Relaxed point defects in MgZnSnO4 (P4322)

Each is one defect in a periodic cell, named by the atoms that it adds and removes. Nearby atoms may have rearranged, and its site needn't be the most stable one. Unless it was free, the lattice is the bulk crystal's, which may come from another functional.

Zn in place of one O atom (Mg16O63Sn16Zn17, charge +2), relaxed in r2SCAN:
112
Lattice="6.0982 6.0982 -8.6218 6.0982 -6.0982 -8.6218 -6.0982 6.0982 -8.6218" pbc="T T T"
O 6.237 4.632 -23.664
Zn 3.424 7.736 -21.804
O 4.585 6.107 -21.682
O 7.67 3.201 -21.649
Sn 3.092 4.626 -21.588
Mg 6.166 4.695 -21.579
O 4.619 3.225 -21.51
O 3.249 4.594 -19.527
O 6.057 4.611 -19.53
Sn 4.734 3.074 -19.419
Mg 4.717 6.104 -19.368
O 3.211 7.647 -19.39
O 9.345 1.529 -19.328
O 3.233 1.589 -19.339
O 6.073 1.56 -19.332
Zn 1.549 4.571 -18.327
O 4.607 0.093 -17.331
Mg 6.148 1.419 -17.268
Sn 3.114 1.472 -17.254
Sn 9.194 1.455 -17.272
O 4.609 2.933 -17.343
O 4.555 6.165 -17.327
Sn 3.047 7.515 -17.252
O 1.588 0.103 -17.177
O 7.702 0.092 -17.174
O 1.553 2.885 -17.186
O 7.695 2.918 -17.181
O 1.531 6.174 -17.197
O 1.55 8.999 -17.177
O 10.774 0.156 -17.126
Zn 4.529 4.572 -16.142
Mg 1.686 -0.106 -15.167
O 2.938 1.519 -15.182
O 6.224 1.54 -15.184
O 9.092 1.559 -15.158
O 0.083 7.634 -15.179
O 2.903 7.606 -15.182
Mg 7.549 -0.002 -15.135
Sn 1.287 2.918 -15.061
Sn 7.519 3.089 -15.126
Mg 1.413 6.042 -15.119
Sn 1.453 9.117 -15.091
O 9.025 -1.551 -15.028
O 6.214 -1.503 -15.003
O 0.042 4.536 -15.003
O 2.84 4.457 -15.037
O 6.159 4.564 -14.99
Zn -0.829 0.974 -14.845
Zn 4.609 1.529 -14.018
Zn -1.51 7.623 -14.033
Zn 4.565 7.613 -14.021
O 1.587 -0.062 -13.079
O 7.662 -2.878 -13.023
O 7.767 0.012 -13.027
O 7.759 3.091 -13.018
O 1.522 3.176 -12.994
Sn 3.036 4.639 -12.982
O 1.542 6.016 -13.039
O 4.587 -2.9 -12.873
Sn 3.095 -1.431 -12.942
Mg 6.135 -1.384 -12.942
O 4.6 -0.065 -12.852
Sn -3.04 4.736 -12.914
Mg 0.009 4.695 -12.934
Mg 6.081 4.68 -12.934
O 4.546 5.998 -12.895
O -1.577 3.225 -12.802
O 4.57 3.181 -12.85
O -1.516 6.056 -12.849
Zn 1.519 1.513 -11.859
Zn 1.562 7.605 -11.887
Zn 7.479 1.49 -11.71
O 3.213 -1.551 -10.868
O 6.055 -1.518 -10.879
O -0.047 4.604 -10.854
O 3.204 4.583 -10.867
O 6.02 4.556 -10.853
Mg 4.682 6.1 -10.86
Sn 4.706 -3.036 -10.813
Mg 4.658 -0.009 -10.763
Sn 4.63 3.061 -10.771
O -2.892 4.593 -10.836
Mg -1.382 6.135 -10.782
O -0.084 1.545 -10.699
O 3.175 1.541 -10.694
Sn -1.386 3.107 -10.728
O 5.953 1.53 -10.641
Zn 1.546 -1.5 -9.718
Zn -4.563 4.575 -9.702
Zn 1.552 4.578 -9.704
Mg 6.224 -4.664 -8.849
O 4.626 -3.202 -8.724
O 4.545 0.064 -8.694
O -1.546 2.897 -8.691
O 4.542 2.896 -8.696
Mg -0.003 1.405 -8.616
Sn 3.034 1.411 -8.62
Mg 6.078 1.404 -8.602
O 1.539 2.906 -8.552
O 1.52 0.065 -8.533
Zn 4.592 4.495 -7.556
Zn -1.462 4.584 -7.563
Zn 4.558 -1.523 -7.542
Mg 1.398 0.01 -6.462
O 0.069 1.542 -6.548
O 2.899 1.548 -6.538
Sn 1.418 3.048 -6.484
O 2.892 -1.53 -6.372
O -3.114 4.485 -6.401
O 1.513 -0.081 -4.385
Zn 1.577 1.542 -3.269
O -0.065 1.517 -2.177

Zn in place of one O atom (Mg16O63Sn16Zn17, charge +4), loosely relaxed in r2SCAN:
112
Lattice="6.0982 6.0982 -8.6218 6.0982 -6.0982 -8.6218 -6.0982 6.0982 -8.6218" pbc="T T T"
O 6.167 4.667 -23.654
Zn 4.543 6.246 -23.573
Zn 3.506 7.821 -21.789
O 7.644 3.211 -21.65
O 4.526 6.08 -21.626
O 4.588 3.23 -21.472
Sn 3.019 4.582 -21.509
Mg 6.152 4.673 -21.534
O 3.227 4.589 -19.473
O 6.042 4.613 -19.505
Sn 4.724 3.077 -19.383
Mg 4.721 6.127 -19.376
O 3.223 7.669 -19.4
O 9.354 1.5 -19.31
O 3.22 1.583 -19.335
O 6.071 1.574 -19.299
Zn 1.524 4.615 -18.349
O 4.572 6.203 -17.355
O 4.598 0.083 -17.319
Sn 3.095 1.424 -17.282
Sn 9.159 1.475 -17.269
O 4.562 2.927 -17.309
Sn 3.054 7.536 -17.259
O 7.7 0.091 -17.153
Mg 6.13 1.42 -17.241
O 7.681 2.923 -17.156
O 1.546 6.173 -17.172
O 1.539 9.015 -17.177
O 1.533 0.115 -17.133
O 1.516 2.882 -17.148
O 10.779 0.166 -16.921
Zn 4.658 4.636 -16.198
O 2.851 1.556 -15.181
O 6.199 1.559 -15.169
O 0.067 7.681 -15.188
O 2.91 7.651 -15.186
Mg 1.663 -0.118 -15.14
Mg 7.497 0.008 -15.105
O 9.047 1.516 -15.123
Sn 7.523 3.093 -15.102
Sn 1.64 3.214 -15.138
Mg 1.424 6.159 -15.087
Sn 1.461 9.14 -15.096
O 6.225 -1.52 -15.017
O 9.107 -1.507 -14.999
O 0.113 4.501 -15.04
O 6.192 4.584 -14.981
O 3.001 4.673 -15.023
Zn 4.614 1.531 -13.998
Zn -1.521 7.646 -14.019
O 1.541 -0.05 -13.1
O 1.587 3.201 -13.079
O 7.633 -2.915 -13.036
Mg 6.098 -1.407 -12.961
O 7.713 -0.043 -13.018
O 7.796 3.093 -13.011
O 1.545 6.04 -13.034
O 4.563 -2.895 -12.875
Sn 3.068 -1.425 -12.931
O 4.573 -0.067 -12.871
O 4.569 3.214 -12.885
Mg 0.029 4.681 -12.945
Sn 3.078 4.73 -12.919
Mg 6.109 4.699 -12.935
Sn -3.011 4.76 -12.917
O -1.479 6.068 -12.864
O 4.595 6.051 -12.892
O -1.524 3.271 -12.799
Zn 1.517 1.53 -11.882
Zn 1.537 7.623 -11.866
Zn 7.503 1.471 -11.743
O 3.198 -1.564 -10.865
O 6.048 -1.536 -10.887
O -0.013 4.615 -10.863
Mg 4.713 6.107 -10.898
Sn 4.692 -3.041 -10.819
Mg 4.661 -0.025 -10.781
Sn 4.654 3.03 -10.827
O -2.876 4.617 -10.835
O 3.242 4.593 -10.841
O 6.021 4.557 -10.846
Mg -1.353 6.14 -10.795
O 3.178 1.53 -10.731
O 5.971 1.503 -10.677
O -0.071 1.569 -10.72
Sn -1.368 3.134 -10.719
Zn 1.539 -1.507 -9.711
Zn -4.55 4.571 -9.716
Zn 1.561 4.583 -9.696
Mg 6.191 -4.653 -8.848
O 4.563 2.797 -8.772
O 4.625 -3.233 -8.708
O 4.556 0.031 -8.713
Sn 3.029 1.363 -8.655
O -1.537 2.912 -8.691
Mg 0.01 1.424 -8.631
Mg 6.09 1.372 -8.63
O 1.58 2.911 -8.563
O 1.508 0.054 -8.535
Zn 4.571 -1.539 -7.551
Zn 4.631 4.248 -7.637
Zn -1.463 4.571 -7.554
O 0.092 1.547 -6.57
O 2.924 1.566 -6.567
Mg 1.424 0.02 -6.464
Sn 1.441 3.047 -6.502
O 2.926 -1.545 -6.373
O -3.133 4.507 -6.399
Zn -1.505 1.551 -5.433
O 1.535 -0.075 -4.393
Zn 1.564 1.523 -3.269
O -0.068 1.516 -2.153

Zn in place of one O atom (Mg16O63Sn16Zn17, charge -2), loosely relaxed in r2SCAN:
112
Lattice="6.0982 6.0982 -8.6218 6.0982 -6.0982 -8.6218 -6.0982 6.0982 -8.6218" pbc="T T T"
O 6.15 4.512 -23.572
Zn 4.513 7.616 -22.606
O 7.648 3.171 -21.611
Sn 3.082 4.684 -21.585
O 4.575 3.203 -21.493
Mg 6.095 4.656 -21.526
O 4.587 6.033 -21.482
O 3.29 4.66 -19.56
O 6.037 4.56 -19.482
Sn 4.667 3.036 -19.374
Mg 4.719 6.108 -19.412
O 6.082 1.538 -19.303
O 9.325 1.553 -19.31
O 3.193 7.66 -19.317
Zn 1.481 5.049 -18.677
Zn 7.602 4.567 -18.319
Zn 1.513 10.594 -18.343
Zn 1.543 3.137 -17.576
O 4.694 2.948 -17.322
O 4.583 6.201 -17.336
O 7.61 0.076 -17.162
Sn 3.008 1.239 -17.191
Mg 6.078 1.436 -17.237
Sn 9.125 1.422 -17.248
O 7.663 2.914 -17.156
O 1.521 6.306 -17.171
Sn 3.078 7.553 -17.218
Mg -0.076 1.106 -17.118
O 1.551 9.005 -17.144
Zn 4.563 4.57 -16.189
O 6.181 1.535 -15.154
O 8.972 1.544 -15.167
O 0.06 7.625 -15.165
Mg 7.507 0.011 -15.093
O -0.037 1.339 -15.099
O 2.941 1.324 -15.055
Sn 1.295 2.991 -15.114
Sn 7.506 3.065 -15.088
Mg 1.405 6.066 -15.102
O 2.917 7.653 -15.144
Sn 1.418 9.124 -15.068
O 2.918 -1.607 -14.966
O 6.172 -1.528 -15.014
O 8.987 -1.54 -15.026
Mg 1.428 -0.05 -15.002
O 6.175 4.585 -14.997
O 2.972 4.672 -15.005
O -0.031 4.656 -14.887
Zn 4.546 1.511 -14.028
Zn -1.509 7.617 -13.97
Zn 4.567 7.611 -13.99
O 7.641 -2.884 -13.01
Mg 6.067 -1.393 -12.981
O 7.639 -0.063 -13.008
O 1.536 3.194 -13.025
O 7.645 3.215 -13.007
Sn 3.063 4.674 -12.983
O 1.553 6.031 -12.995
Sn 3.053 -1.459 -12.893
O 1.524 -0.126 -12.944
O 4.529 -0.074 -12.862
O 4.567 3.194 -12.858
Sn -3.038 4.705 -12.938
Mg 0.02 4.694 -12.913
Mg 6.102 4.7 -12.932
O -1.509 6.008 -12.853
O 4.561 -2.939 -12.83
O -1.566 3.19 -12.847
O 4.583 6.033 -12.824
Zn 1.518 1.529 -11.895
Zn 7.626 1.566 -11.878
Zn 1.55 7.618 -11.843
O 5.895 -1.417 -11.015
O -2.905 4.544 -10.858
O 3.178 4.544 -10.882
O -0.059 4.557 -10.858
O 6.011 4.56 -10.871
O -2.751 7.565 -10.909
O 3.186 -1.573 -10.817
Mg 4.607 0.038 -10.809
Sn -1.421 3.055 -10.786
Sn 4.661 3.056 -10.791
Mg -1.368 6.114 -10.797
Mg 4.657 6.092 -10.79
Sn 4.739 -3.04 -10.733
O -0.059 1.549 -10.697
O 6.019 1.542 -10.709
O 3.176 1.558 -10.697
O 6.051 -4.601 -10.611
Zn 1.536 4.58 -9.697
O 4.575 -3.243 -8.659
O 4.56 0.078 -8.721
O -1.524 2.918 -8.702
O 4.545 2.899 -8.707
O -1.493 6.112 -8.721
O 4.453 6.07 -8.723
Mg 0.008 1.42 -8.626
Sn 3.046 1.417 -8.613
Mg 6.082 1.457 -8.611
O 1.529 0.075 -8.534
O 1.549 2.905 -8.533
O -4.652 5.908 -8.427
Zn 4.619 -1.519 -7.537
Zn 4.588 4.532 -7.501
Zn -1.549 4.568 -7.521
Mg 1.411 0.005 -6.456
O 0.065 1.534 -6.549
O 2.906 1.547 -6.537
Sn 1.414 3.043 -6.451
O 2.893 -1.537 -6.391
O 1.535 -0.054 -4.382
Zn 1.596 1.555 -3.165

Zn in place of one O atom (Mg16O63Sn16Zn17, charge +3, atomic moments summing to 0.6 μB), loosely relaxed in r2SCAN:
112
Lattice="6.0982 6.0982 -8.6218 6.0982 -6.0982 -8.6218 -6.0982 6.0982 -8.6218" pbc="T T T"
O 6.188 4.679 -23.656
Zn 4.953 6.578 -23.584
Zn 3.482 7.778 -21.805
O 7.657 3.21 -21.654
O 4.561 6.084 -21.674
Sn 3.059 4.603 -21.557
O 4.608 3.227 -21.495
Mg 6.165 4.683 -21.547
O 3.243 4.596 -19.508
O 6.051 4.613 -19.517
Sn 4.728 3.075 -19.406
Mg 4.716 6.112 -19.364
O 3.217 7.656 -19.396
O 9.357 1.51 -19.315
O 3.231 1.584 -19.342
O 6.076 1.568 -19.32
Zn 1.546 4.601 -18.342
O 4.607 0.086 -17.329
Mg 6.142 1.418 -17.256
Sn 3.113 1.451 -17.273
Sn 9.178 1.469 -17.267
O 4.596 2.928 -17.333
O 4.555 6.184 -17.335
Sn 3.045 7.531 -17.255
O 1.567 0.116 -17.156
O 7.708 0.09 -17.169
O 1.558 2.9 -17.184
O 7.692 2.92 -17.17
O 1.533 6.182 -17.186
O 1.542 9.016 -17.175
O 10.784 0.172 -16.955
Zn 4.58 4.595 -16.17
O 2.929 1.545 -15.187
O 6.218 1.541 -15.179
O 2.9 7.633 -15.183
O 0.071 7.668 -15.179
Mg 1.685 -0.082 -15.145
Mg 7.537 -0.004 -15.122
O 9.07 1.531 -15.142
Sn 1.455 3.053 -15.098
Sn 7.52 3.086 -15.113
Mg 1.417 6.101 -15.102
Sn 1.452 9.139 -15.099
O 6.215 -1.512 -15.008
O 9.044 -1.547 -15.014
O 0.071 4.527 -15.019
O 2.899 4.541 -15.034
O 6.169 4.566 -14.99
Zn 4.619 1.529 -14.011
Zn -1.522 7.632 -14.023
O 1.569 -0.055 -13.086
O 7.647 -2.898 -13.025
Mg 6.121 -1.392 -12.95
O 7.746 -0.011 -13.02
O 7.774 3.092 -13.015
O 1.552 3.188 -13.025
Sn 3.054 4.681 -12.957
O 1.545 6.03 -13.036
O 4.575 -2.899 -12.872
Sn 3.086 -1.428 -12.934
O 4.59 -0.065 -12.858
O 4.568 3.195 -12.864
Sn -3.029 4.745 -12.913
Mg 0.016 4.687 -12.938
Mg 6.092 4.682 -12.941
O 4.568 6.023 -12.91
O -1.5 6.06 -12.856
O -1.552 3.251 -12.798
Zn 1.514 1.522 -11.869
Zn 1.552 7.616 -11.878
Zn 7.489 1.485 -11.722
O 3.207 -1.559 -10.865
O 6.054 -1.523 -10.881
O -0.031 4.608 -10.857
O 3.226 4.596 -10.856
Mg 4.703 6.112 -10.906
Sn 4.704 -3.035 -10.813
Mg 4.66 -0.014 -10.769
Sn 4.64 3.05 -10.793
O -2.887 4.605 -10.833
O 6.017 4.563 -10.85
Mg -1.366 6.137 -10.79
O 3.175 1.538 -10.71
O 5.959 1.522 -10.655
O -0.082 1.554 -10.708
Sn -1.379 3.12 -10.724
Zn 1.543 -1.505 -9.714
Zn -4.559 4.582 -9.708
Zn 1.556 4.579 -9.703
Mg 6.219 -4.638 -8.834
O 4.629 -3.215 -8.715
O 4.548 0.049 -8.701
O -1.545 2.905 -8.691
O 4.549 2.851 -8.727
Mg 0 1.413 -8.623
Sn 3.027 1.388 -8.636
Mg 6.079 1.394 -8.612
O 1.556 2.907 -8.558
O 1.512 0.057 -8.536
Zn 4.562 4.349 -7.574
Zn -1.465 4.578 -7.558
Zn 4.56 -1.529 -7.54
O 0.075 1.54 -6.56
O 2.907 1.552 -6.552
Mg 1.405 0.009 -6.464
Sn 1.422 3.042 -6.491
O 2.904 -1.54 -6.371
O -3.131 4.504 -6.4
Zn -1.526 1.539 -5.422
O 1.52 -0.081 -4.389
Zn 1.573 1.53 -3.266
O -0.064 1.516 -2.156

Zn in place of one O atom (Mg16O63Sn16Zn17, charge -1, atomic moments summing to 0.8 μB), loosely relaxed in r2SCAN:
112
Lattice="6.0982 6.0982 -8.6218 6.0982 -6.0982 -8.6218 -6.0982 6.0982 -8.6218" pbc="T T T"
O 6.152 4.534 -23.572
Zn 4.54 7.621 -22.62
O 7.646 3.178 -21.609
Sn 3.077 4.678 -21.58
O 4.571 3.206 -21.486
Mg 6.097 4.666 -21.524
O 4.577 6.034 -21.48
O 3.248 4.637 -19.534
O 6.026 4.561 -19.478
Sn 4.679 3.029 -19.384
Mg 4.707 6.104 -19.404
O 6.076 1.528 -19.305
O 9.325 1.538 -19.308
O 3.187 7.65 -19.307
Zn 1.481 5.157 -18.703
Zn 7.601 4.567 -18.315
Zn 1.525 10.59 -18.344
Zn 1.496 3.147 -17.655
O 4.657 2.932 -17.332
O 4.574 6.194 -17.327
O 7.605 0.069 -17.155
Sn 3.001 1.238 -17.243
Mg 6.076 1.425 -17.235
Sn 9.12 1.412 -17.243
O 7.655 2.903 -17.16
O 1.529 6.295 -17.154
Sn 3.085 7.564 -17.204
Mg -0.08 1.102 -17.119
O 1.553 9.002 -17.138
Zn 4.571 4.564 -16.19
O 6.173 1.532 -15.153
O 8.978 1.536 -15.164
O 0.064 7.635 -15.157
Mg 7.501 0.005 -15.084
O 0.019 1.421 -15.123
O 2.895 1.441 -15.077
Sn 1.354 3.039 -15.13
Sn 7.509 3.057 -15.09
Mg 1.408 6.089 -15.083
O 2.915 7.655 -15.136
Sn 1.418 9.142 -15.066
O 2.918 -1.583 -14.965
O 6.171 -1.536 -15.004
O 8.985 -1.543 -15.017
Mg 1.432 -0.029 -15.004
O 2.943 4.617 -15.001
O 6.171 4.574 -15.002
O 0.005 4.635 -14.91
Zn 4.538 1.524 -14.027
Zn -1.514 7.617 -13.976
Zn 4.573 7.613 -13.989
O 7.64 -2.892 -13.008
Mg 6.068 -1.403 -12.972
O 1.529 -0.114 -12.953
O 7.636 -0.072 -12.985
O 1.542 3.192 -13.04
O 7.645 3.211 -13.012
Sn 3.06 4.67 -12.958
O 1.553 6.027 -12.997
Sn 3.05 -1.454 -12.896
O 4.533 -0.072 -12.863
O -1.555 3.185 -12.852
O 4.568 3.192 -12.853
Sn -3.036 4.693 -12.943
Mg 0.021 4.68 -12.918
Mg 6.101 4.689 -12.935
O -1.508 6.004 -12.861
O 4.562 -2.933 -12.822
O 4.582 6.03 -12.824
Zn 1.518 1.535 -11.89
Zn 7.627 1.578 -11.879
Zn 1.547 7.613 -11.846
O 5.924 -1.447 -10.976
O -2.898 4.541 -10.863
O -0.056 4.548 -10.862
O 3.185 4.54 -10.871
O 6.017 4.557 -10.869
O -2.768 7.57 -10.901
O 3.186 -1.566 -10.82
Mg 4.614 0.032 -10.803
Sn -1.419 3.048 -10.787
Sn 4.668 3.049 -10.783
Mg -1.364 6.099 -10.803
Mg 4.667 6.086 -10.782
Sn 4.702 -3.047 -10.736
O -0.064 1.539 -10.697
O 6.028 1.529 -10.698
O 3.181 1.553 -10.697
O 6.076 -4.561 -10.59
Zn 1.531 4.575 -9.693
O 4.571 -3.245 -8.664
O 4.565 0.074 -8.716
O -1.518 2.916 -8.701
O 4.551 2.895 -8.701
O -1.506 6.112 -8.715
O 4.459 6.07 -8.714
Mg 0.011 1.415 -8.626
Sn 3.047 1.414 -8.612
Mg 6.08 1.457 -8.597
O 1.531 0.071 -8.534
O 1.549 2.9 -8.534
O -4.647 5.914 -8.429
Zn 4.614 -1.523 -7.534
Zn 4.578 4.521 -7.498
Zn -1.54 4.557 -7.518
Mg 1.411 -0.003 -6.461
O 0.068 1.53 -6.547
O 2.906 1.543 -6.536
Sn 1.417 3.039 -6.455
O 2.897 -1.545 -6.394
O 1.532 -0.067 -4.391
Zn 1.583 1.531 -3.21

Zn in place of one Sn atom (Mg16O64Sn15Zn17, charge -2), relaxed in r2SCAN:
112
Lattice="6.0982 6.0982 -8.6218 6.0982 -6.0982 -8.6218 -6.0982 6.0982 -8.6218" pbc="T T T"
O 6.174 4.558 -23.614
O 7.644 3.191 -21.633
O 4.554 3.205 -21.467
Sn 3.053 4.668 -21.547
Mg 6.092 4.673 -21.544
O 4.561 6.029 -21.474
O 3.176 4.583 -19.479
O 5.999 4.552 -19.485
O 3.209 1.537 -19.377
Mg 4.679 6.088 -19.399
O 6.025 1.533 -19.318
O 9.283 1.546 -19.326
Sn 4.616 3.02 -19.334
O 3.193 7.639 -19.323
Zn 1.519 4.528 -18.288
Zn 7.585 4.562 -18.331
O 10.657 0.078 -17.334
Mg 0.081 1.407 -17.269
O 4.613 2.931 -17.309
O 4.567 6.177 -17.324
O 7.636 0.079 -17.155
Zn 3.048 1.342 -17.245
Mg 6.014 1.407 -17.219
Sn 9.147 1.43 -17.246
O 1.484 2.931 -17.18
O 7.653 2.91 -17.16
O 1.529 6.176 -17.165
Mg 0.004 7.513 -17.244
Sn 3.047 7.516 -17.243
O 1.541 8.988 -17.166
O 1.498 0.035 -17.146
Zn 4.578 4.529 -16.201
O 0.072 1.533 -15.17
O 9.009 1.546 -15.164
Sn 1.48 3.02 -15.154
O 0.073 7.632 -15.165
O 2.904 7.639 -15.164
Mg 1.466 0.021 -15.142
Mg 7.516 0.001 -15.09
O 2.888 1.537 -15.11
O 6.191 1.532 -15.143
Sn 7.523 3.052 -15.091
Mg 1.418 6.088 -15.09
Sn 1.427 9.15 -15.09
O 2.915 -1.568 -14.998
O 6.176 -1.539 -15
O 9.009 -1.546 -15.011
O 0.098 4.551 -15.003
O 2.922 4.583 -15.01
O 6.182 4.572 -15.002
Zn 4.528 1.525 -14.066
Zn -1.493 1.525 -14.019
Zn -1.518 7.637 -13.976
Zn 4.569 7.622 -14.004
O 7.637 -2.9 -13.012
O 1.526 -0.084 -13.002
O 7.637 -0.074 -13.017
O 1.543 3.205 -13.022
O 7.643 3.195 -13.012
O 1.536 6.03 -13.015
O 4.552 -2.903 -12.853
Sn 3.047 -1.42 -12.934
Mg 6.097 -1.409 -12.933
O 4.564 -0.07 -12.851
O -1.548 3.19 -12.856
O 4.558 3.198 -12.854
Sn -3.048 4.68 -12.933
Mg 0.005 4.673 -12.945
Sn 3.043 4.669 -12.943
Mg 6.099 4.689 -12.934
O -1.526 6.014 -12.864
O 4.559 6.024 -12.849
Zn 1.517 1.539 -11.89
Zn 7.625 1.523 -11.862
Zn 1.491 7.624 -11.848
O 3.185 -1.541 -10.854
O 6.013 -1.526 -10.865
O -2.916 4.53 -10.869
O -0.077 4.559 -10.874
O 3.186 4.552 -10.856
O 6.018 4.561 -10.867
Sn 4.671 -3.048 -10.774
Mg 4.68 0.001 -10.783
Sn -1.427 3.054 -10.778
Sn 4.674 3.053 -10.784
Mg 4.679 6.1 -10.777
O 6.004 -4.566 -10.723
O -0.075 1.534 -10.701
O 3.191 1.547 -10.698
O 6.022 1.533 -10.699
Mg -1.466 6.119 -10.725
Zn -4.571 4.628 -9.67
Zn 1.5 4.593 -9.699
O 4.543 -3.187 -8.706
O 4.564 0.075 -8.703
O -1.542 2.889 -8.702
O 4.554 2.903 -8.703
O -1.5 6.133 -8.721
Mg -0.005 1.414 -8.622
Sn 3.048 1.423 -8.622
O 1.533 0.074 -8.542
O 1.543 2.904 -8.542
Zn -1.528 4.626 -7.577
Zn 4.61 -1.535 -7.536
Zn 4.597 4.593 -7.545
Mg 1.418 0 -6.462
O 0.075 1.533 -6.545
O 2.906 1.547 -6.546
Sn 1.424 3.052 -6.46
O 2.912 -1.541 -6.391
O 1.533 -0.069 -4.394
Zn 1.569 1.526 -3.18

Zn in place of one Sn atom (Mg16O64Sn15Zn17, charge -1, atomic moments summing to 0.9 μB), loosely relaxed in r2SCAN:
112
Lattice="6.0982 6.0982 -8.6218 6.0982 -6.0982 -8.6218 -6.0982 6.0982 -8.6218" pbc="T T T"
O 6.192 4.578 -23.643
O 7.637 3.192 -21.631
Mg 6.091 4.676 -21.552
O 4.553 3.203 -21.484
O 4.563 6.029 -21.48
O 5.992 4.54 -19.477
O 3.176 4.576 -19.488
O 3.195 1.54 -19.371
Sn 4.611 3.019 -19.369
Mg 4.678 6.087 -19.401
O 6.009 1.527 -19.305
O 9.283 1.543 -19.321
O 3.193 7.641 -19.322
Zn 1.528 4.53 -18.301
Zn 7.589 4.564 -18.327
O 4.522 0.062 -17.322
O 10.676 0.083 -17.327
Mg 0.073 1.425 -17.266
O 4.552 2.895 -17.311
O 4.563 6.167 -17.324
O 1.575 0.063 -17.167
O 7.618 0.084 -17.161
Zn 3.049 1.433 -17.244
Mg 6.024 1.424 -17.222
Sn 9.148 1.427 -17.245
O 1.545 2.896 -17.177
O 7.64 2.903 -17.164
O 1.533 6.166 -17.165
Mg 0.005 7.509 -17.243
Sn 3.047 7.513 -17.243
O 1.547 9.001 -17.166
Zn 4.569 4.531 -16.188
O 0.089 1.527 -15.183
O 6.179 1.532 -15.154
O 9.01 1.543 -15.168
O 0.076 7.63 -15.168
O 2.904 7.64 -15.166
Mg 1.486 0.027 -15.111
Mg 7.511 0.004 -15.091
O 2.902 1.54 -15.117
Sn 1.485 3.019 -15.12
Sn 7.522 3.046 -15.092
Mg 1.42 6.087 -15.088
Sn 1.425 9.147 -15.085
O 2.911 -1.562 -14.993
O 6.166 -1.532 -15.016
O 9.004 -1.54 -15.022
O 0.104 4.54 -15.011
O 2.921 4.576 -15.001
O 6.174 4.564 -15.01
Zn -1.489 1.524 -14.026
Zn 4.538 1.525 -14.038
Zn -1.524 7.626 -13.995
Zn 4.571 7.621 -14.004
O 7.634 -2.895 -13.021
O 1.528 -0.086 -13
O 7.633 -0.072 -13.022
O 1.544 3.203 -13.005
O 7.642 3.194 -13.015
O 1.534 6.029 -13.009
O 4.553 -2.904 -12.851
Sn 3.045 -1.426 -12.921
Mg 6.097 -1.41 -12.934
Sn 9.149 -1.425 -12.938
O -1.54 3.191 -12.858
Mg 0.005 4.676 -12.937
Sn 3.046 4.674 -12.929
Mg 6.099 4.688 -12.933
O -1.529 6.012 -12.867
O 4.564 -0.076 -12.844
O 4.561 3.203 -12.846
O 4.563 6.026 -12.845
Zn 1.522 1.529 -11.872
Zn 7.624 1.523 -11.863
Zn 1.488 7.623 -11.842
O 6.02 -1.534 -10.857
O -2.912 4.536 -10.874
O 6.029 4.567 -10.851
Sn 4.673 -3.052 -10.774
O 3.188 -1.546 -10.846
Mg 4.685 -0.001 -10.776
Sn -1.426 3.05 -10.782
Sn 4.677 3.054 -10.777
O -0.095 4.578 -10.846
O 3.191 4.558 -10.845
Mg -1.487 6.126 -10.755
Mg 4.684 6.103 -10.776
O 6.016 -4.566 -10.712
O -0.077 1.532 -10.699
O 3.195 1.546 -10.697
O 6.026 1.536 -10.695
Zn -4.549 4.602 -9.697
Zn 1.508 4.585 -9.695
O 4.556 -3.194 -8.702
O 4.566 0.073 -8.7
O -1.549 2.901 -8.701
O 4.556 2.902 -8.699
Mg -0.007 1.411 -8.623
Sn 3.048 1.42 -8.622
O 1.531 0.072 -8.545
O 1.54 2.902 -8.545
Zn 4.605 -1.533 -7.539
Zn -1.55 4.602 -7.548
Zn 4.589 4.585 -7.549
Mg 1.412 -0.001 -6.469
O 0.071 1.535 -6.549
O 2.901 1.546 -6.548
Sn 1.42 3.053 -6.467
O 2.909 -1.546 -6.399
O 1.534 -0.076 -4.401
Sn 3.052 -1.425 -4.324
Zn 1.56 1.525 -3.207
